Relaxed structures: FrK2CrO4

Films of FrK2CrO4 with (100) faces were cut to different thicknesses. Each has the bulk's composition, and bare surfaces. Indices refer to the conventional cell of the ordered crystal (I-42m). The in-plane lattice was held at the bulk's, and all atoms relaxed.

FrK2CrO4 (I-42m), spin-polarized, relaxed in PBEsol:
{"group": "I-42m", "cell": {"a": 6.374, "c": 7.813}, "sites": [["Cr", "2b", 0, 0, 0.5], ["Fr", "2a", 0, 0, 0], ["K", "4d", 0, 0.5, 0.25], ["O", "8i", 0.1561, 0.1561, 0.3769]]}

The (100) surface of FrK2CrO4 (I-42m), 6.4 Å film, spin-polarized, relaxed in r2SCAN:
16
Lattice="6.4055 0 0 0 7.8762 0 0 0 18.178" pbc="T T F"
Fr 3.203 3.938 6.323
O 3.539 1.37 7.206
O 2.867 6.506 7.206
Cr 3.203 0 8.109
K 6.193 1.615 8.095
K 0.213 6.261 8.095
O 5.04 3.767 9.03
O 1.365 4.109 9.03
O 1.837 0.171 9.148
O 4.568 7.706 9.148
K 2.99 2.323 10.083
Cr 0 3.938 10.069
K 3.415 5.553 10.083
O 0.336 2.568 10.972
O 6.069 5.308 10.972
Fr 0 0 11.855

The (100) surface of FrK2CrO4 (I-42m), 6.4 Å film, spin-polarized, relaxed in PBEsol:
16
Lattice="6.3743 0 0 0 7.8134 0 0 0 18.178" pbc="T T F"
Fr 3.187 3.907 6.283
O 3.534 1.353 7.135
O 2.84 6.461 7.135
Cr 3.187 0 8.052
K 6.132 1.616 8.06
K 0.242 6.198 8.06
O 1.83 0.213 9.077
O 5.018 3.694 9.101
O 1.357 4.119 9.101
O 4.544 7.601 9.077
K 2.945 2.291 10.118
Cr 0 3.907 10.126
K 3.429 5.523 10.118
O 0.347 2.554 11.043
O 6.027 5.26 11.043
Fr 0 0 11.895

The (100) surface of FrK2CrO4 (I-42m), 9.6 Å film, spin-polarized, relaxed in r2SCAN:
24
Lattice="6.4055 0 0 0 7.8762 0 0 0 21.365" pbc="T T F"
O 3.844 1.276 6.605
O 2.561 6.6 6.605
Cr 3.203 0 7.474
K 6.18 1.696 7.561
Fr 3.203 3.938 7.633
K 0.225 6.18 7.561
O 1.96 0.627 8.505
O 4.446 7.249 8.505
O 5.381 2.998 9.673
O 1.024 4.878 9.673
Fr 0 0 10.683
K 3.203 1.781 10.683
Cr 0 3.938 10.683
K 3.203 6.096 10.683
O 1.024 2.998 11.692
O 5.381 4.878 11.692
O 4.446 0.627 12.86
O 1.96 7.249 12.86
Fr 3.203 3.938 13.732
K 0.225 1.696 13.804
K 6.18 6.18 13.804
Cr 3.203 0 13.891
O 2.561 1.276 14.76
O 3.844 6.6 14.76

The (100) surface of FrK2CrO4 (I-42m), 12.7 Å film, spin-polarized, relaxed in r2SCAN:
32
Lattice="6.4055 0 0 0 7.8762 0 0 0 24.5521" pbc="T T F"
O 3.815 1.281 6.648
O 2.59 6.595 6.648
Fr 3.203 3.938 7.439
Cr 3.203 0 7.523
K 6.124 1.653 7.731
K 0.282 6.223 7.731
O 1.906 0.504 8.57
O 4.5 7.372 8.57
O 5.248 3.181 9.664
O 1.158 4.695 9.664
K 3.103 1.871 10.521
K 3.302 6.006 10.521
Cr 0 3.938 10.675
Fr 0 0 11.013
O 0.864 2.863 11.675
O 5.542 5.013 11.675
O 4.067 1.075 12.877
O 2.339 6.801 12.877
Fr 3.203 3.938 13.539
Cr 3.203 0 13.877
K 6.306 2.068 14.032
K 0.1 5.809 14.032
O 2.045 0.757 14.888
O 4.36 7.119 14.888
O 5.108 3.434 15.982
O 1.297 4.442 15.982
K 2.921 2.285 16.822
K 3.484 5.591 16.822
Cr 0 3.938 17.03
Fr 0 0 17.113
O 0.612 2.657 17.904
O 5.793 5.219 17.904

The (100) surface of FrK2CrO4 (I-42m), 12.7 Å film, spin-polarized, relaxed in PBEsol:
32
Lattice="6.3743 0 0 0 7.8134 0 0 0 24.5521" pbc="T T F"
O 3.767 1.272 6.671
O 2.608 6.541 6.671
Fr 3.187 3.907 7.504
Cr 3.187 0 7.585
K 6.092 1.641 7.721
K 0.282 6.172 7.721
O 1.894 0.512 8.6
O 4.48 7.302 8.6
O 5.241 3.104 9.656
O 1.133 4.709 9.656
K 3.105 1.863 10.558
K 3.269 5.951 10.558
Cr 0 3.907 10.667
Fr 0 0 11.013
O 0.869 2.826 11.665
O 5.505 4.988 11.665
O 4.056 1.081 12.887
O 2.318 6.732 12.887
Fr 3.187 3.907 13.539
Cr 3.187 0 13.885
K 6.292 2.044 13.994
K 0.082 5.769 13.994
O 2.054 0.803 14.896
O 4.321 7.011 14.896
O 5.082 3.395 15.952
O 1.293 4.418 15.952
K 2.905 2.265 16.831
K 3.469 5.548 16.831
Fr 0 0 17.048
Cr 0 3.907 16.968
O 0.58 2.634 17.881
O 5.795 5.179 17.881

The (100) surface of FrK2CrO4 (I-42m), 15.9 Å film, spin-polarized, relaxed in r2SCAN:
40
Lattice="6.4055 0 0 0 7.8762 0 0 0 27.7392" pbc="T T F"
O 3.802 1.291 6.646
O 2.604 6.585 6.646
Cr 3.203 0 7.518
Fr 3.203 3.938 7.538
K 6.157 1.643 7.609
K 0.249 6.233 7.609
O 1.917 0.541 8.555
O 4.489 7.336 8.555
O 5.355 3.04 9.621
O 1.051 4.836 9.621
K 3.174 1.875 10.588
Cr 0 3.938 10.63
K 3.231 6.001 10.588
Fr 0 0 10.891
O 0.991 2.979 11.636
O 5.415 4.897 11.636
O 4.175 1.007 12.893
O 2.23 6.869 12.893
Cr 3.203 0 13.87
K 0 2.063 13.87
Fr 3.203 3.938 13.87
K 0 5.814 13.87
O 2.23 1.007 14.846
O 4.175 6.869 14.846
O 5.415 2.979 16.103
O 0.991 4.897 16.103
Fr 0 0 16.848
Cr 0 3.938 17.109
K 3.231 1.875 17.151
K 3.174 6.001 17.151
O 1.051 3.04 18.118
O 5.355 4.836 18.118
O 4.489 0.541 19.184
O 1.917 7.336 19.184
K 0.249 1.643 20.13
K 6.157 6.233 20.13
Cr 3.203 0 20.221
Fr 3.203 3.938 20.201
O 2.604 1.291 21.093
O 3.802 6.585 21.093

The (100) surface of FrK2CrO4 (I-42m), 15.9 Å film, spin-polarized, relaxed in PBEsol:
40
Lattice="6.3743 0 0 0 7.8134 0 0 0 27.7392" pbc="T T F"
O 3.769 1.272 6.665
O 2.606 6.541 6.665
Cr 3.187 0 7.581
K 6.119 1.636 7.631
Fr 3.187 3.907 7.582
K 0.256 6.177 7.631
O 1.906 0.54 8.589
O 4.469 7.273 8.589
O 5.33 2.992 9.634
O 1.045 4.822 9.634
K 3.166 1.868 10.624
Cr 0 3.907 10.643
K 3.208 5.946 10.624
Fr 0 0 10.905
O 0.98 2.925 11.642
O 5.394 4.888 11.642
O 4.173 0.984 12.882
O 2.202 6.829 12.882
Cr 3.187 0 13.87
K 0 2.036 13.87
Fr 3.187 3.907 13.87
K 0 5.777 13.87
O 2.202 0.984 14.857
O 4.173 6.829 14.857
O 5.394 2.925 16.097
O 0.98 4.888 16.097
Fr 0 0 16.834
K 3.208 1.868 17.115
Cr 0 3.907 17.096
K 3.166 5.946 17.115
O 1.045 2.992 18.105
O 5.33 4.822 18.105
O 4.469 0.54 19.15
O 1.906 7.273 19.15
K 0.256 1.636 20.108
K 6.119 6.177 20.108
Cr 3.187 0 20.158
Fr 3.187 3.907 20.157
O 2.606 1.272 21.074
O 3.769 6.541 21.074
